Relaxed structures from a DFT study of Cl on Se's site in free-standing monolayer InSe

They can include metastable forms and reference structures, such as a clean host or a free molecule. Learned potentials proposed many of the starting structures, and made any amorphous part.

A slab (ClIn72Se71, charge +2, net moment 1 μB), relaxed in r2SCAN+rVV10:
144
Lattice="24.0428 0 0 -12.0214 20.8217 0 0 0 21" pbc="T T F"
Se 0.002 2.314 7.778
Se 4.039 2.304 7.802
Se 8.016 2.318 7.847
Se 16.029 2.316 7.845
Se 20.007 2.303 7.798
Se -2.009 5.815 7.8
Se 2.012 5.816 7.801
Se -4.008 9.255 7.847
Se 0.002 9.262 7.845
Se 4.012 9.254 7.849
Se -9.994 19.643 7.804
Se 9.995 19.643 7.803
Se -6.004 19.662 7.844
Se 6.006 19.661 7.843
Se 12.023 2.319 7.85
Se 6.007 5.782 7.857
Se 10.012 5.776 7.878
Se 14.032 5.776 7.877
Se 18.038 5.782 7.855
Se 8.004 9.254 7.881
Se 12.022 9.255 7.925
Se 16.041 9.255 7.879
Se -6.013 12.723 7.853
Se -2.01 12.718 7.879
Se 2.014 12.717 7.88
Se 6.016 12.723 7.856
Se 10.014 12.736 7.883
Se 14.031 12.736 7.882
Se -8.016 16.194 7.851
Se -4.016 16.191 7.881
Se 0.002 16.194 7.928
Se 4.019 16.191 7.879
Se 8.018 16.193 7.851
Se 12.023 16.2 7.86
Se -2.004 19.676 7.88
Se 2.007 19.675 7.877
In 2.023 3.481 8.987
In 22.023 3.48 8.984
In 12.022 20.803 8.987
In 4.012 -0.001 9.093
In 8.002 0.014 9.133
In 12.024 0.02 9.14
In 16.042 0.012 9.131
In 20.032 -0.002 9.092
In 6.019 3.468 9.125
In 10.019 3.454 9.141
In 14.027 3.454 9.139
In 18.027 3.468 9.121
In -4.006 6.948 9.122
In 0.002 6.945 9.091
In 4.01 6.949 9.126
In 8.005 6.935 9.139
In 12.022 6.914 9.139
In 16.04 6.935 9.136
In -5.993 10.419 9.142
In -2.006 10.395 9.133
In 2.01 10.394 9.135
In 5.997 10.419 9.145
In 9.996 10.424 9.142
In 14.049 10.425 9.141
In -7.998 13.891 9.144
In -4.021 13.871 9.143
In 0.002 13.853 9.139
In 4.024 13.873 9.144
In 8.001 13.891 9.146
In 12.023 13.894 9.142
In -10.012 17.348 9.128
In 10.013 17.347 9.127
In -6.026 17.357 9.135
In -2.025 17.365 9.138
In 2.03 17.366 9.138
In 6.028 17.356 9.134
In 2.178 3.57 11.76
In 21.864 3.571 11.757
In 12.023 20.623 11.76
In 4.008 0.002 11.876
In 7.997 0.013 11.919
In 12.024 0.019 11.928
In 16.048 0.011 11.918
In 20.038 0.002 11.876
In 6.02 3.469 11.917
In 10.016 3.454 11.927
In 14.03 3.453 11.926
In 18.025 3.468 11.914
In -4.007 6.95 11.914
In 0.002 6.939 11.874
In 4.01 6.95 11.918
In 8.003 6.933 11.928
In 12.022 6.913 11.931
In 16.042 6.934 11.925
In -5.992 10.417 11.929
In -2.003 10.39 11.92
In 2.006 10.389 11.921
In 5.995 10.417 11.932
In 9.995 10.424 11.935
In 14.05 10.425 11.933
In -7.999 13.894 11.931
In -4.021 13.871 11.931
In 0.002 13.852 11.932
In 4.024 13.873 11.932
In 8.002 13.894 11.933
In 12.022 13.896 11.931
In -10.011 17.347 11.92
In 10.012 17.347 11.92
In -6.028 17.362 11.921
In -2.026 17.366 11.932
In 2.031 17.366 11.931
In 6.03 17.362 11.921
Cl 0.001 2.315 12.753
Se 12.023 9.254 13.148
Se 0.002 16.195 13.144
Se 3.967 2.312 13.175
Se 8 2.315 13.212
Se 12.023 2.319 13.217
Se 16.046 2.314 13.209
Se 20.076 2.313 13.174
Se 1.982 5.749 13.175
Se -1.981 5.75 13.172
Se 5.996 5.775 13.198
Se 10.008 5.774 13.192
Se 14.037 5.774 13.189
Se 18.05 5.775 13.193
Se -3.997 9.239 13.211
Se 0.001 9.221 13.188
Se 4 9.24 13.214
Se 8.002 9.249 13.194
Se 16.044 9.25 13.19
Se -6.013 12.722 13.221
Se -2.009 12.708 13.189
Se 2.012 12.708 13.19
Se 6.015 12.723 13.222
Se 10.016 12.738 13.194
Se 14.03 12.738 13.193
Se -8.021 16.21 13.214
Se -4.023 16.197 13.187
Se 4.026 16.197 13.19
Se 8.023 16.21 13.215
Se 12.022 16.214 13.201
Se -10.035 19.704 13.175
Se -6.036 19.682 13.189
Se -2.012 19.681 13.185
Se 2.016 19.68 13.187
Se 6.039 19.682 13.188
Se 10.037 19.703 13.174

A slab (ClIn72Se71, charge +1), relaxed in r2SCAN+rVV10:
144
Lattice="24.0428 0 0 -12.0214 20.8217 0 0 0 21" pbc="T T F"
Se 0.002 2.315 7.781
Se 4.043 2.303 7.811
Se 20.002 2.303 7.813
Se -2.013 5.819 7.813
Se 2.014 5.819 7.811
Se -9.993 19.641 7.814
Se 9.993 19.641 7.814
Se -5.994 19.656 7.849
Se 8.024 2.314 7.866
Se 12.023 2.314 7.872
Se 16.021 2.314 7.867
Se 6.019 5.788 7.865
Se 10.022 5.786 7.874
Se 14.023 5.786 7.874
Se 18.026 5.788 7.867
Se -4.011 9.262 7.867
Se 0.001 9.273 7.852
Se 4.013 9.262 7.867
Se 8.018 9.257 7.874
Se 12.022 9.255 7.877
Se 16.027 9.257 7.874
Se -6.01 12.724 7.873
Se -2.003 12.73 7.867
Se 2.005 12.73 7.867
Se 6.012 12.725 7.872
Se 10.019 12.722 7.874
Se 14.026 12.722 7.874
Se -8.009 16.187 7.867
Se -4.002 16.192 7.867
Se 0.001 16.195 7.868
Se 4.004 16.192 7.867
Se 8.011 16.188 7.867
Se 12.022 16.187 7.866
Se -1.998 19.663 7.867
Se 2 19.663 7.867
Se 5.996 19.656 7.851
In 2.025 3.482 8.989
In 22.022 3.48 8.99
In 12.019 20.804 8.994
In 12.022 0.001 9.147
In 6.026 3.474 9.13
In 10.026 3.474 9.149
In 14.019 3.475 9.15
In 18.017 3.474 9.13
In 8.024 6.946 9.148
In 16.019 6.947 9.149
In 0 6.959 9.096
In 4.019 6.952 9.13
In 20.025 6.953 9.132
In -2.007 10.422 9.139
In 2.008 10.421 9.139
In 6.018 10.415 9.15
In 18.027 10.415 9.15
In -4.006 13.881 9.148
In 0.001 13.884 9.146
In 4.008 13.881 9.148
In 12.022 13.871 9.149
In -6.003 17.345 9.138
In 2.002 17.35 9.146
In 6.004 17.344 9.139
In 10.015 17.336 9.131
In 14.03 17.336 9.13
In -2 17.35 9.146
In -7.999 20.811 9.096
In -3.997 20.819 9.137
In 3.997 20.819 9.139
In 7.998 20.812 9.099
In 12.022 6.944 9.155
In 10.021 10.41 9.155
In 14.023 10.41 9.155
In 8.015 13.874 9.15
In 16.03 13.874 9.15
In 2.178 3.569 11.767
In 21.861 3.571 11.768
In 12.025 20.63 11.771
In 12.023 0 11.933
In 6.028 3.475 11.921
In 10.023 3.473 11.936
In 14.022 3.474 11.936
In 18.015 3.476 11.921
In 0.002 6.948 11.88
In 8.023 6.946 11.934
In 12.022 6.943 11.941
In 16.02 6.947 11.935
In 4.02 6.952 11.921
In 20.024 6.955 11.923
In -6.014 10.414 11.936
In -2.001 10.416 11.924
In 2.004 10.415 11.924
In 6.015 10.413 11.936
In 10.02 10.411 11.941
In 14.024 10.411 11.941
In -8.014 13.878 11.936
In -4.005 13.882 11.934
In 0.001 13.882 11.932
In 4.007 13.882 11.934
In 8.016 13.878 11.937
In 12.022 13.873 11.936
In -6.006 17.35 11.923
In 6.008 17.349 11.924
In 10.016 17.339 11.921
In 14.03 17.336 11.921
In -2.001 17.351 11.932
In 2.003 17.351 11.932
In -8 20.818 11.88
In -4.002 20.819 11.922
In 4.004 20.818 11.924
In 8.005 20.817 11.883
Cl 0.005 2.315 12.776
Se 3.973 2.31 13.175
Se 8.005 2.31 13.204
Se 12.022 2.312 13.213
Se 16.039 2.31 13.205
Se 20.072 2.31 13.177
Se -1.981 5.754 13.175
Se 1.984 5.753 13.174
Se 6.005 5.78 13.201
Se 10.016 5.783 13.215
Se 14.028 5.783 13.216
Se 18.039 5.78 13.201
Se -3.999 9.248 13.206
Se 0.001 9.232 13.188
Se 4.001 9.246 13.205
Se 8.013 9.253 13.215
Se 12.022 9.255 13.219
Se 16.032 9.254 13.216
Se -6.008 12.726 13.213
Se -2.001 12.72 13.209
Se 2.003 12.72 13.209
Se 6.011 12.726 13.213
Se 10.019 12.728 13.216
Se 14.026 12.728 13.216
Se -8.016 16.206 13.205
Se -4.009 16.199 13.208
Se 0.001 16.195 13.21
Se 4.012 16.199 13.208
Se 8.019 16.207 13.205
Se 12.023 16.203 13.202
Se -10.031 19.7 13.171
Se -6.026 19.675 13.191
Se -2.007 19.667 13.207
Se 2.009 19.667 13.208
Se 6.029 19.675 13.19
Se 10.035 19.701 13.174

A slab (ClIn72Se71, net moment 1 μB), relaxed in r2SCAN+rVV10:
144
Lattice="24.0428 0 0 -12.0214 20.8217 0 0 0 21" pbc="T T F"
Se 9.921 19.616 7.65
Se -9.92 19.616 7.655
Se 0.001 2.235 7.804
Se 6.01 5.773 7.849
Se 10.016 5.777 7.848
Se 14.026 5.778 7.847
Se 18.033 5.775 7.847
Se -3.997 9.237 7.843
Se 0 9.242 7.848
Se 3.998 9.236 7.844
Se 8.009 9.241 7.839
Se 12.021 9.242 7.832
Se 16.033 9.242 7.837
Se -5.998 12.706 7.823
Se -1.999 12.713 7.838
Se 2 12.712 7.839
Se 5.999 12.705 7.823
Se 10.013 12.709 7.808
Se 14.031 12.709 7.808
Se -7.991 16.166 7.796
Se -3.994 16.185 7.822
Se 0 16.189 7.834
Se 3.994 16.184 7.82
Se 7.992 16.166 7.794
Se 12.022 16.186 7.78
Se -5.988 19.661 7.818
Se -1.998 19.665 7.836
Se 1.998 19.665 7.835
Se 5.988 19.661 7.815
Se 3.994 2.319 7.869
Se 8.006 2.317 7.854
Se 12.021 2.313 7.852
Se 16.036 2.317 7.85
Se 20.048 2.319 7.865
Se -1.991 5.757 7.883
Se 1.992 5.757 7.888
In 12.02 20.614 8.946
In -10.005 17.36 9.029
In 10.005 17.362 9.028
In -1.944 3.411 9.102
In 1.943 3.41 9.107
In 6.006 3.468 9.137
In 10.015 3.467 9.127
In 14.027 3.467 9.125
In 18.035 3.469 9.133
In -0.001 6.945 9.144
In 4.013 6.929 9.128
In 8.014 6.934 9.123
In 12.021 6.936 9.119
In 16.029 6.935 9.121
In 20.032 6.929 9.126
In -6.005 10.401 9.109
In -2.002 10.405 9.121
In 2.003 10.404 9.121
In 6.005 10.401 9.111
In 10.018 10.407 9.101
In 14.025 10.407 9.101
In -4.006 13.875 9.104
In 0 13.877 9.112
In 4.007 13.875 9.103
In 8.01 13.867 9.086
In 12.021 13.878 9.067
In 16.034 13.867 9.087
In -6.007 17.34 9.084
In -2.003 17.348 9.108
In 2.004 17.349 9.106
In 6.007 17.34 9.081
In -8.026 20.783 9.069
In -4.002 20.815 9.114
In 0 20.817 9.12
In 4.002 20.816 9.111
In 8.026 20.783 9.064
In 0.007 0.076 11.748
In -10.026 17.386 11.819
In 10.029 17.391 11.817
In -2.036 3.525 11.896
In 2.03 3.521 11.901
In 5.999 3.473 11.922
In 10.013 3.468 11.913
In 14.03 3.468 11.911
In 18.043 3.474 11.918
In 8.017 6.939 11.908
In 12.022 6.94 11.904
In 16.026 6.941 11.906
In 0 6.967 11.925
In 4.029 6.968 11.91
In 20.014 6.969 11.908
In -6.017 10.423 11.894
In -2.005 10.422 11.906
In 2.006 10.421 11.907
In 6.017 10.424 11.895
In 10.02 10.415 11.886
In 14.023 10.415 11.886
In -8.02 13.889 11.871
In -4.013 13.888 11.889
In 0 13.888 11.897
In 4.014 13.888 11.889
In 8.022 13.89 11.871
In 12.021 13.885 11.851
In -6.019 17.351 11.869
In -2.006 17.354 11.893
In 2.008 17.354 11.892
In 6.02 17.352 11.866
In -8.05 20.798 11.858
In -4.013 20.818 11.897
In 0.001 20.818 11.904
In 4.015 20.819 11.894
In 8.052 20.801 11.853
Se 10.026 12.734 13.146
Se 14.017 12.735 13.146
Se -8.035 16.208 13.125
Se 8.038 16.211 13.122
Se 12.021 16.214 13.089
Se -10.063 19.681 13.116
Se -6.034 19.667 13.144
Se 6.037 19.668 13.14
Se 10.068 19.688 13.111
Se 3.968 2.289 13.169
Se 8.002 2.307 13.185
Se 12.022 2.31 13.182
Se 16.041 2.308 13.183
Se 20.074 2.291 13.165
Se -2.023 5.816 13.186
Se 2.022 5.816 13.187
Se 6.013 5.787 13.195
Se 10.02 5.784 13.184
Se 14.024 5.784 13.183
Se 18.03 5.788 13.192
Se -4.015 9.275 13.183
Se 0 9.276 13.196
Se 4.016 9.275 13.185
Se 8.018 9.26 13.169
Se 12.022 9.259 13.167
Se 16.025 9.26 13.169
Se -6.02 12.737 13.163
Se -2.008 12.738 13.172
Se 2.009 12.738 13.172
Se 6.022 12.739 13.162
Se -4.017 16.203 13.16
Se 0.001 16.202 13.168
Se 4.019 16.203 13.158
Se -2.008 19.664 13.175
Se 2.011 19.664 13.173
Cl -0.005 2.768 13.35

A slab (ClIn72Se71, net moment 1 μB), relaxed in r2SCAN+rVV10:
144
Lattice="24.0428 0 0 -12.0214 20.8217 0 0 0 21" pbc="T T F"
Se -0.08 2.267 7.681
Se 19.982 2.301 7.841
Se 9.98 19.625 7.84
Se 4.035 2.313 7.86
Se 8.005 2.324 7.937
Se 12.009 2.318 7.933
Se 16.008 2.314 7.906
Se -2.003 5.813 7.867
Se 2.017 5.808 7.859
Se 10.01 5.785 7.948
Se 14.018 5.787 7.925
Se 18.025 5.79 7.903
Se 4.012 9.241 7.937
Se 8.011 9.247 7.948
Se -4.007 9.26 7.909
Se 0.007 9.265 7.921
Se 12.019 9.253 7.934
Se 16.028 9.257 7.92
Se -6.009 12.725 7.92
Se -2.002 12.727 7.914
Se 2.004 12.719 7.927
Se 6.008 12.711 7.933
Se 10.017 12.716 7.925
Se 14.028 12.721 7.92
Se -8.009 16.191 7.909
Se -4.004 16.194 7.914
Se -0.003 16.192 7.919
Se 3.998 16.184 7.913
Se 8.005 16.176 7.905
Se 12.023 16.185 7.903
Se 5.983 19.649 7.884
Se -9.992 19.651 7.867
Se -5.998 19.666 7.921
Se -2.008 19.668 7.927
Se 1.99 19.662 7.913
Se 6.002 5.778 7.99
In 24.023 0.008 9.015
In 1.915 3.42 9.041
In 22.037 3.449 9.014
In 7.996 20.811 9.124
In 4.012 0.027 9.159
In 8.016 0.017 9.206
In 12.015 0.002 9.201
In 10.001 3.467 9.218
In 14.014 3.472 9.198
In 18.015 3.471 9.165
In -4.007 6.943 9.17
In 0.026 6.931 9.159
In 8.012 6.939 9.238
In 12.017 6.94 9.212
In 16.024 6.943 9.191
In -6.008 10.411 9.193
In -2 10.414 9.188
In 2.019 10.404 9.206
In 6 10.398 9.218
In 10.015 10.407 9.211
In 14.025 10.41 9.201
In -8.012 13.882 9.193
In -4.002 13.884 9.192
In 0.001 13.879 9.195
In 4.006 13.875 9.201
In 8.011 13.87 9.197
In 12.022 13.876 9.191
In -10.016 17.35 9.17
In 1.999 17.349 9.191
In 6.002 17.342 9.176
In 10.01 17.336 9.165
In -6.006 17.353 9.187
In -2.005 17.353 9.195
In 3.995 20.819 9.176
In 5.974 3.459 9.253
In 3.979 6.915 9.253
In 2.745 3.898 11.64
In 21.966 3.515 11.797
In 12.023 20.737 11.798
In 4.017 0.041 11.945
In 20.034 -0.001 11.908
In 0.041 6.928 11.945
In 8.022 0.012 11.993
In 12.025 0.001 11.986
In 16.031 0 11.96
In 6.033 3.459 12.043
In 10.029 3.469 12.005
In 14.037 3.473 11.982
In 18.039 3.474 11.951
In -3.995 6.935 11.957
In 8.029 6.949 12.02
In 12.029 6.942 11.997
In 16.035 6.943 11.976
In 4.008 6.965 12.043
In -6.002 10.408 11.978
In -1.994 10.414 11.97
In 2.018 10.411 11.993
In 6.015 10.421 12.005
In 10.023 10.417 11.997
In 14.031 10.414 11.986
In -8.012 13.889 11.978
In -4.001 13.885 11.977
In 0.002 13.882 11.98
In 4.01 13.884 11.986
In 8.023 13.89 11.982
In 12.026 13.885 11.976
In -10.016 17.364 11.957
In -6.003 17.358 11.97
In -2.001 17.353 11.98
In 2.006 17.353 11.976
In 6.012 17.354 11.96
In 10.024 17.356 11.951
Cl -0.029 2.297 12.823
Se 16.056 2.312 13.241
Se 20.087 2.313 13.184
Se -1.974 5.727 13.191
Se 18.049 5.778 13.237
Se -3.993 9.238 13.243
Se -0.003 9.24 13.236
Se -6.007 12.726 13.25
Se -8.021 16.214 13.243
Se 8.027 16.219 13.24
Se 12.025 16.212 13.236
Se -10.052 19.718 13.191
Se -6.024 19.67 13.236
Se 6.033 19.677 13.221
Se 10.044 19.71 13.185
Se 4.008 2.276 13.319
Se 8.058 2.3 13.311
Se 12.047 2.312 13.266
Se 1.972 5.803 13.319
Se 6.031 5.795 13.296
Se 10.038 5.784 13.284
Se 14.043 5.784 13.262
Se 4.018 9.298 13.31
Se 8.025 9.272 13.284
Se 12.032 9.26 13.267
Se 16.038 9.254 13.256
Se -2.002 12.723 13.254
Se 2.003 12.732 13.261
Se 6.022 12.747 13.266
Se 10.027 12.739 13.262
Se 14.03 12.733 13.256
Se -4.008 16.196 13.254
Se 0.004 16.197 13.254
Se 4.016 16.206 13.251
Se -1.997 19.661 13.261
Se 2.018 19.667 13.251

A slab (ClIn72Se71, net moment 1 μB), relaxed in r2SCAN+rVV10:
144
Lattice="24.0428 0 0 -12.0214 20.8217 0 0 0 21" pbc="T T F"
Se 0.002 2.315 7.788
Se 4.045 2.299 7.802
Se 20 2.299 7.802
Se -2.01 5.823 7.802
Se 2.011 5.823 7.801
Se 0.001 9.277 7.845
Se -9.989 19.642 7.805
Se 9.988 19.642 7.804
Se -5.991 19.654 7.843
Se 5.992 19.654 7.844
Se 8.024 2.314 7.862
Se 12.023 2.313 7.867
Se 16.021 2.314 7.862
Se 6.019 5.788 7.857
Se 10.022 5.785 7.868
Se 14.023 5.785 7.868
Se 18.026 5.788 7.859
Se -4.011 9.261 7.863
Se 4.013 9.262 7.862
Se 8.018 9.257 7.868
Se 12.023 9.254 7.872
Se 16.027 9.257 7.868
Se -6.009 12.725 7.867
Se -2.004 12.731 7.861
Se 2.005 12.731 7.861
Se 6.011 12.725 7.867
Se 10.018 12.722 7.868
Se 14.027 12.722 7.868
Se -8.009 16.187 7.862
Se -4.001 16.191 7.861
Se 0.001 16.195 7.863
Se 4.003 16.191 7.861
Se 8.011 16.188 7.862
Se 12.022 16.186 7.858
Se -1.997 19.663 7.861
Se 1.998 19.662 7.861
In 2.029 3.484 8.993
In 22.018 3.483 8.993
In 12.019 20.8 8.998
In 12.022 0 9.141
In 6.02 3.472 9.123
In 10.024 3.473 9.144
In 14.02 3.474 9.144
In 18.024 3.473 9.122
In -4.013 6.948 9.125
In 4.014 6.947 9.122
In 8.022 6.945 9.14
In 12.022 6.943 9.148
In 16.022 6.945 9.14
In 0 6.959 9.087
In -6.015 10.414 9.144
In -2.006 10.421 9.133
In 2.007 10.421 9.133
In 6.017 10.415 9.144
In 10.02 10.41 9.147
In 14.024 10.41 9.148
In -8.013 13.875 9.144
In -4.006 13.882 9.142
In 0.001 13.884 9.139
In 4.008 13.882 9.141
In 8.015 13.875 9.144
In 12.022 13.873 9.141
In -10.014 17.343 9.122
In -6.003 17.346 9.132
In 6.004 17.345 9.132
In 10.017 17.342 9.123
In -2 17.35 9.139
In 2.002 17.35 9.139
In -7.999 20.811 9.089
In -3.998 20.819 9.131
In 3.998 20.819 9.132
In 7.998 20.812 9.089
In 2.154 3.556 11.78
In 21.886 3.558 11.779
In 12.024 20.656 11.783
In 4.017 -0.001 11.875
In 8.019 -0.002 11.918
In 12.022 0 11.928
In 20.03 -0.002 11.875
In 6.027 3.471 11.915
In 10.022 3.471 11.931
In 14.022 3.471 11.931
In 18.015 3.471 11.915
In 0.002 6.944 11.873
In 8.02 6.944 11.927
In 12.022 6.943 11.935
In 16.023 6.945 11.927
In -4.014 6.956 11.917
In 4.016 6.953 11.914
In -6.012 10.414 11.931
In -2.001 10.415 11.919
In 2.004 10.415 11.919
In 6.014 10.414 11.931
In 10.02 10.411 11.935
In 14.024 10.411 11.935
In -8.012 13.879 11.931
In -4.005 13.882 11.928
In 0.001 13.883 11.926
In 4.008 13.882 11.928
In 8.015 13.879 11.931
In 12.022 13.876 11.928
In -10.009 17.339 11.914
In -6.006 17.35 11.918
In 6.009 17.349 11.919
In 10.013 17.341 11.915
In -2.001 17.351 11.926
In 2.003 17.351 11.926
In 4.005 20.819 11.918
Cl 0.003 2.318 12.849
Se 3.98 2.31 13.171
Se 8.009 2.309 13.199
Se 12.022 2.312 13.208
Se 16.035 2.309 13.2
Se 20.065 2.31 13.171
Se -1.984 5.76 13.17
Se 1.986 5.761 13.17
Se 6.004 5.78 13.19
Se 10.016 5.783 13.207
Se 14.028 5.783 13.208
Se 18.041 5.78 13.191
Se 0.001 9.232 13.18
Se -4 9.253 13.201
Se 4.002 9.251 13.199
Se 8.013 9.253 13.207
Se 12.022 9.255 13.212
Se 16.031 9.253 13.208
Se -6.008 12.726 13.208
Se -2.001 12.722 13.202
Se 2.003 12.721 13.201
Se 6.01 12.726 13.207
Se 10.019 12.728 13.208
Se 14.026 12.728 13.208
Se -8.012 16.203 13.2
Se -4.008 16.198 13.201
Se 0.001 16.195 13.203
Se 4.01 16.198 13.201
Se 8.016 16.203 13.199
Se 12.023 16.205 13.191
Se -10.027 19.694 13.168
Se -6.026 19.675 13.183
Se -2.006 19.666 13.201
Se 2.008 19.665 13.201
Se 6.029 19.675 13.182
Se 10.03 19.695 13.169

A slab (ClIn72Se71, charge +1), relaxed in HSE06:
144
Lattice="24.2335 0 0 -12.1167 20.9868 0 0 0 21" pbc="T T F"
Se 0 2.332 7.809
Se 4.073 2.322 7.821
Se 20.161 2.322 7.82
Se -2.028 5.864 7.823
Se 2.028 5.863 7.823
Se -10.073 19.797 7.825
Se 10.073 19.798 7.827
Se 8.086 2.332 7.871
Se 12.117 2.332 7.877
Se 16.148 2.332 7.872
Se 6.065 5.833 7.873
Se 10.1 5.83 7.878
Se 14.134 5.83 7.878
Se 18.169 5.834 7.872
Se -4.043 9.334 7.872
Se 0 9.342 7.862
Se 4.044 9.334 7.872
Se 8.08 9.329 7.878
Se 12.117 9.327 7.881
Se 16.154 9.329 7.878
Se -6.058 12.825 7.877
Se -2.02 12.829 7.872
Se 2.021 12.829 7.872
Se 6.059 12.825 7.877
Se 10.097 12.823 7.878
Se 14.137 12.823 7.878
Se -8.074 16.316 7.872
Se -4.036 16.32 7.872
Se 0 16.323 7.873
Se 4.037 16.32 7.872
Se 8.075 16.316 7.872
Se 12.117 16.316 7.873
Se -6.045 19.813 7.861
Se -2.015 19.819 7.871
Se 2.016 19.819 7.871
Se 6.047 19.814 7.861
In 2.044 3.511 8.981
In 22.19 3.51 8.98
In 12.118 20.961 8.987
In 12.117 -0.001 9.13
In 6.076 3.502 9.115
In 10.104 3.501 9.132
In 14.13 3.501 9.132
In 18.158 3.502 9.115
In 0.001 7.01 9.087
In 4.052 7.008 9.117
In 8.089 7.002 9.132
In 12.117 6.998 9.136
In 16.145 7.002 9.131
In 20.181 7.009 9.116
In -2.023 10.503 9.123
In 2.023 10.503 9.123
In 6.065 10.497 9.132
In 10.1 10.492 9.135
In 14.134 10.492 9.135
In 18.169 10.497 9.132
In -4.038 13.991 9.13
In 0 13.993 9.128
In 4.039 13.991 9.13
In 8.078 13.984 9.132
In 12.117 13.979 9.131
In 16.156 13.984 9.132
In -6.052 17.481 9.123
In -2.017 17.487 9.128
In 2.018 17.487 9.128
In 6.053 17.482 9.123
In 10.093 17.471 9.118
In 14.141 17.472 9.117
In -8.064 20.98 9.087
In -4.029 20.985 9.122
In 4.03 20.984 9.122
In 8.064 20.981 9.088
In 2.21 3.607 11.77
In 22.021 3.61 11.768
In 12.118 20.779 11.776
In 12.117 -0.001 11.929
In 6.082 3.502 11.92
In 10.103 3.501 11.932
In 14.131 3.501 11.932
In 18.151 3.503 11.919
In 0 7.004 11.885
In 4.055 7.013 11.921
In 8.088 7.001 11.932
In 12.117 6.998 11.936
In 16.146 7.001 11.931
In 20.178 7.014 11.921
In -2.019 10.498 11.922
In 2.02 10.498 11.922
In 6.065 10.496 11.932
In 10.099 10.493 11.936
In 14.134 10.493 11.935
In 18.169 10.496 11.932
In -4.038 13.991 11.929
In 0 13.992 11.927
In 4.039 13.991 11.929
In 8.079 13.986 11.932
In 12.117 13.981 11.931
In 16.155 13.986 11.932
In -6.053 17.486 11.921
In -2.018 17.488 11.927
In 2.019 17.488 11.927
In 6.055 17.486 11.921
In 10.091 17.469 11.923
In 14.144 17.468 11.921
In -8.069 20.982 11.885
In -4.034 20.984 11.921
In 4.035 20.984 11.921
In 8.072 20.982 11.886
Cl 0 2.337 12.735
Se 4.013 2.33 13.157
Se 8.073 2.328 13.182
Se 12.117 2.33 13.187
Se 16.161 2.328 13.181
Se 20.221 2.331 13.157
Se -2.005 5.808 13.157
Se 2.005 5.807 13.157
Se 6.055 5.827 13.177
Se 10.097 5.829 13.19
Se 14.137 5.829 13.19
Se 18.179 5.827 13.176
Se -4.034 9.325 13.182
Se 0 9.308 13.166
Se 4.034 9.324 13.182
Se 8.077 9.327 13.19
Se 12.117 9.328 13.191
Se 16.157 9.327 13.19
Se -6.057 12.826 13.186
Se -2.018 12.822 13.183
Se 2.019 12.822 13.182
Se 6.058 12.826 13.186
Se 10.098 12.827 13.19
Se 14.137 12.827 13.189
Se -8.077 16.329 13.182
Se -4.041 16.326 13.182
Se 0.001 16.323 13.183
Se 4.042 16.326 13.182
Se 8.079 16.33 13.182
Se 12.117 16.328 13.178
Se -10.108 19.846 13.158
Se -6.073 19.83 13.166
Se -2.023 19.821 13.182
Se 2.024 19.821 13.182
Se 6.075 19.83 13.165
Se 10.11 19.846 13.158
